Relaxed structures: P-3m1 Pd3P2S8(0001) on R-3m Sb2Te3(0001)

3 cells of Pd3P2S8(0001) on 7 of Sb2Te3(0001), with [01-10] along [41-50]; the film is strained by −4.7% and −4.7% in the plane and +3.5% along its normal. The learned potential PET-MAD placed the film on the substrate, for up to three pairs of terminations. DFT then relaxed up to 6 Å on each side of the interface, with the rest of the substrate held and the rest of the film rigid, and the same atoms of each slab alone.

The interface (18 P, 27 Pd, 72 S, 42 Sb and 63 Te atoms), relaxed in r2SCAN+rVV10:
222
Lattice="-2.141 11.1251 0 -8.5641 -7.4168 0 0 0 69.12" pbc="T T F"
Te -6.418 -3.708 7.034
Te -8.559 0 7.034
Te -4.277 0 7.034
Te -10.7 3.709 7.034
Te -6.418 3.709 7.034
Te -2.136 3.709 7.034
Te -4.277 7.417 7.034
Sb -8.56 -2.469 8.725
Sb -4.278 -2.469 8.725
Sb -6.419 1.239 8.725
Sb -2.137 1.239 8.725
Sb -8.56 4.948 8.725
Sb -4.278 4.948 8.725
Sb -2.137 8.656 8.725
Te -8.562 -4.942 10.697
Te -6.421 -1.234 10.697
Te -2.139 -1.234 10.697
Te -8.562 2.474 10.697
Te -4.28 2.474 10.697
Te -6.421 6.183 10.697
Te -2.139 6.183 10.697
Sb -6.423 -3.708 12.665
Sb -8.564 0 12.665
Sb -4.282 0 12.665
Sb 0 0 12.665
Sb -6.423 3.708 12.665
Sb -2.141 3.708 12.665
Sb -4.282 7.417 12.665
Te -8.564 -2.472 14.366
Te -4.282 -2.472 14.366
Te -6.423 1.236 14.366
Te -2.141 1.236 14.366
Te -8.564 4.944 14.366
Te -4.282 4.944 14.366
Te -2.141 8.653 14.366
Te -8.564 -4.945 17.395
Te -6.423 -1.236 17.395
Te -2.141 -1.236 17.395
Te -8.564 2.472 17.395
Te -4.282 2.472 17.395
Te -6.423 6.181 17.395
Te -2.141 6.181 17.395
Sb -6.423 -3.708 19.096
Sb -8.564 0 19.096
Sb -4.282 0 19.096
Sb 0 0 19.096
Sb -6.423 3.708 19.096
Sb -2.141 3.708 19.096
Sb -4.282 7.417 19.096
Te -8.564 -2.472 21.07
Te -4.282 -2.472 21.07
Te -6.423 1.236 21.07
Te -2.141 1.236 21.07
Te -8.564 4.944 21.07
Te -4.282 4.944 21.07
Te -2.141 8.653 21.07
Sb -8.564 -4.945 23.043
Sb -6.423 -1.236 23.043
Sb -2.141 -1.236 23.043
Sb -8.564 2.472 23.043
Sb -4.282 2.472 23.043
Sb -6.423 6.181 23.043
Sb -2.141 6.181 23.043
Te -6.423 -3.708 24.744
Te -8.564 0 24.744
Te -4.282 0 24.744
Te 0 0 24.744
Te -6.423 3.708 24.744
Te -2.141 3.708 24.744
Te -4.282 7.417 24.744
Te -8.564 -2.472 27.773
Te -4.282 -2.472 27.773
Te -6.423 1.236 27.773
Te -2.141 1.236 27.773
Te -8.564 4.944 27.773
Te -4.282 4.944 27.773
Te -2.141 8.653 27.773
Sb -8.564 -4.945 29.474
Sb -6.423 -1.236 29.474
Sb -2.141 -1.236 29.474
Sb -8.564 2.472 29.474
Sb -4.282 2.472 29.474
Sb -6.423 6.181 29.474
Sb -2.141 6.181 29.474
Te -6.424 -3.713 31.446
Te -8.57 0.003 31.444
Te -4.273 -0.002 31.443
Te -6.421 3.73 31.444
Te -2.158 3.699 31.445
Te -4.267 7.407 31.449
Te -10.702 3.709 31.454
Sb -8.586 -2.481 33.395
Sb -4.268 -2.478 33.398
Sb -2.141 1.236 33.447
Sb -6.426 1.26 33.383
Sb -8.567 4.95 33.449
Sb -2.143 8.658 33.446
Sb -4.285 4.948 33.462
Te -6.431 -1.228 35.004
Te -8.564 -4.936 35.132
Te -2.151 -1.244 35.131
Te -8.544 2.462 35.12
Te -4.289 2.451 35.126
Te -6.427 6.189 35.138
Te -2.127 6.181 35.132
S -6.21 -1.488 38.314
S -10.539 3.495 38.261
S -4.108 4.741 38.261
P -6.226 -1.471 40.209
P -10.528 3.489 40.158
P -4.101 4.73 40.157
S -10.18 1.704 41.242
S -3.755 2.943 41.239
S -9.149 4.676 41.241
S -5.816 5.319 41.248
S -2.724 5.915 41.245
S -5.89 -3.253 41.291
S -7.952 -0.866 41.27
S -4.858 -0.269 41.28
S -1.536 0.376 41.251
Pd -8.735 -5.786 42.682
Pd -7.667 -2.696 42.704
Pd -4.449 -2.078 42.708
Pd -6.594 0.397 42.699
Pd -8.741 2.87 42.678
Pd -5.522 3.489 42.68
Pd -2.317 4.107 42.68
Pd -4.453 6.574 42.684
Pd -3.381 9.67 42.684
S -7.374 -4.533 44.122
S -9.447 -2.142 44.119
S -3.004 -0.902 44.124
S -8.334 1.065 44.116
S -5.228 1.661 44.118
S -1.905 2.297 44.108
S -7.297 4.037 44.107
S -6.182 7.231 44.124
S -3.09 7.836 44.11
P -9.093 -3.93 45.19
P -6.952 2.251 45.19
P -4.811 8.431 45.19
S -6.244 -1.458 45.785
S -10.527 3.486 45.785
S -4.103 4.723 45.785
S -9.096 -3.929 47.099
S -6.955 2.251 47.099
S -4.814 8.432 47.099
P -6.241 -1.459 47.694
P -10.523 3.486 47.694
P -4.1 4.722 47.694
S -5.895 -3.249 48.767
S -7.961 -0.863 48.771
S -4.865 -0.26 48.765
S -1.538 0.373 48.771
S -10.177 1.695 48.767
S -3.754 2.931 48.767
S -9.147 4.684 48.765
S -5.82 5.317 48.771
S -2.724 5.92 48.765
Pd -8.731 -5.782 50.199
Pd -7.67 -2.691 50.199
Pd -4.46 -2.08 50.198
Pd -6.59 0.399 50.199
Pd -8.742 2.864 50.198
Pd -5.529 3.489 50.199
Pd -2.318 4.1 50.198
Pd -4.449 6.58 50.199
Pd -3.388 9.67 50.199
S -7.363 -4.515 51.633
S -9.456 -2.142 51.632
S -3.033 -0.906 51.632
S -8.322 1.047 51.629
S -5.222 1.666 51.633
S -1.899 2.283 51.629
S -7.315 4.039 51.632
S -6.181 7.228 51.629
S -3.081 7.846 51.633
P -9.093 -3.93 52.703
P -6.952 2.251 52.703
P -4.811 8.431 52.703
S -6.244 -1.458 53.299
S -10.527 3.486 53.299
S -4.103 4.723 53.299
S -9.096 -3.929 54.612
S -6.955 2.251 54.612
S -4.814 8.432 54.612
P -6.241 -1.459 55.207
P -10.523 3.486 55.207
P -4.1 4.722 55.207
S -5.896 -3.25 56.281
S -7.962 -0.859 56.281
S -4.861 -0.263 56.278
S -1.539 0.378 56.281
S -10.178 1.694 56.281
S -3.755 2.93 56.281
S -9.143 4.681 56.278
S -5.821 5.322 56.281
S -2.72 5.918 56.278
Pd -8.736 -5.781 57.7
Pd -7.668 -2.692 57.701
Pd -4.454 -2.075 57.699
Pd -6.595 0.4 57.7
Pd -8.736 2.87 57.699
Pd -5.527 3.489 57.701
Pd -2.313 4.106 57.699
Pd -4.454 6.581 57.7
Pd -3.385 9.669 57.701
S -7.372 -4.524 59.126
S -9.441 -2.138 59.126
S -3.018 -0.902 59.126
S -8.329 1.062 59.127
S -5.23 1.657 59.126
S -1.906 2.298 59.127
S -7.3 4.043 59.126
S -6.188 7.242 59.127
S -3.089 7.838 59.126
P -9.093 -3.924 60.208
P -6.952 2.256 60.208
P -4.811 8.437 60.208
S -9.089 -3.927 62.107
S -6.948 2.254 62.107
S -4.807 8.435 62.107

The strained slab of P-3m1 Pd3P2S8(0001) alone (18 P, 27 Pd and 72 S atoms), relaxed in r2SCAN+rVV10:
117
Lattice="-2.141 11.1251 0 -8.5641 -7.4168 0 0 0 38.4" pbc="T T F"
S -6.239 -1.46 7.281
S -10.521 3.484 7.281
S -4.097 4.721 7.281
P -6.237 -1.458 9.172
P -10.52 3.486 9.172
P -4.096 4.722 9.172
S -5.893 -3.242 10.261
S -7.953 -0.862 10.26
S -4.864 -0.269 10.259
S -1.53 0.374 10.26
S -10.176 1.703 10.261
S -3.752 2.939 10.261
S -9.146 4.676 10.259
S -5.812 5.318 10.26
S -2.723 5.912 10.259
Pd -8.734 -5.787 11.691
Pd -7.662 -2.691 11.691
Pd -4.456 -2.074 11.692
Pd -6.593 0.394 11.691
Pd -8.738 2.87 11.692
Pd -5.521 3.489 11.691
Pd -2.315 4.107 11.691
Pd -4.452 6.575 11.691
Pd -3.38 9.67 11.692
S -7.369 -4.526 13.118
S -9.435 -2.142 13.12
S -3.012 -0.905 13.12
S -8.327 1.059 13.119
S -5.228 1.655 13.119
S -1.904 2.295 13.119
S -7.294 4.039 13.12
S -6.186 7.239 13.119
S -3.087 7.835 13.119
P -9.091 -3.93 14.191
P -6.949 2.25 14.191
P -4.809 8.431 14.191
S -6.242 -1.459 14.786
S -10.524 3.486 14.786
S -4.101 4.722 14.786
S -9.093 -3.93 16.099
S -6.952 2.251 16.099
S -4.811 8.431 16.099
P -6.238 -1.459 16.695
P -10.52 3.485 16.695
P -4.097 4.721 16.695
S -5.893 -3.25 17.768
S -7.959 -0.864 17.771
S -4.863 -0.261 17.765
S -1.536 0.372 17.771
S -10.175 1.695 17.768
S -3.752 2.931 17.768
S -9.145 4.684 17.765
S -5.818 5.317 17.771
S -2.722 5.92 17.765
Pd -8.729 -5.782 19.199
Pd -7.668 -2.692 19.2
Pd -4.457 -2.081 19.198
Pd -6.588 0.399 19.199
Pd -8.739 2.864 19.198
Pd -5.527 3.489 19.2
Pd -2.316 4.1 19.198
Pd -4.447 6.579 19.199
Pd -3.386 9.669 19.2
S -7.36 -4.515 20.633
S -9.454 -2.143 20.632
S -3.031 -0.906 20.632
S -8.319 1.047 20.629
S -5.219 1.665 20.633
S -1.896 2.283 20.629
S -7.313 4.038 20.632
S -6.178 7.227 20.629
S -3.078 7.846 20.633
P -9.091 -3.93 21.704
P -6.949 2.25 21.704
P -4.809 8.431 21.704
S -6.242 -1.459 22.299
S -10.524 3.486 22.299
S -4.101 4.722 22.299
S -9.093 -3.93 23.613
S -6.952 2.251 23.613
S -4.811 8.431 23.613
P -6.238 -1.459 24.208
P -10.52 3.485 24.208
P -4.097 4.721 24.208
S -5.894 -3.251 25.282
S -7.96 -0.859 25.281
S -4.858 -0.264 25.278
S -1.537 0.377 25.281
S -10.176 1.694 25.282
S -3.753 2.93 25.282
S -9.14 4.681 25.278
S -5.819 5.322 25.281
S -2.717 5.917 25.278
Pd -8.734 -5.781 26.701
Pd -7.665 -2.693 26.701
Pd -4.452 -2.075 26.699
Pd -6.593 0.4 26.701
Pd -8.733 2.869 26.699
Pd -5.524 3.488 26.701
Pd -2.31 4.105 26.699
Pd -4.452 6.58 26.701
Pd -3.383 9.669 26.701
S -7.369 -4.524 28.126
S -9.439 -2.138 28.126
S -3.016 -0.902 28.126
S -8.326 1.061 28.127
S -5.228 1.656 28.126
S -1.903 2.297 28.127
S -7.298 4.042 28.126
S -6.186 7.242 28.127
S -3.087 7.837 28.126
P -9.091 -3.925 29.208
P -6.95 2.256 29.208
P -4.809 8.436 29.208
S -9.087 -3.927 31.107
S -6.946 2.254 31.107
S -4.805 8.434 31.107
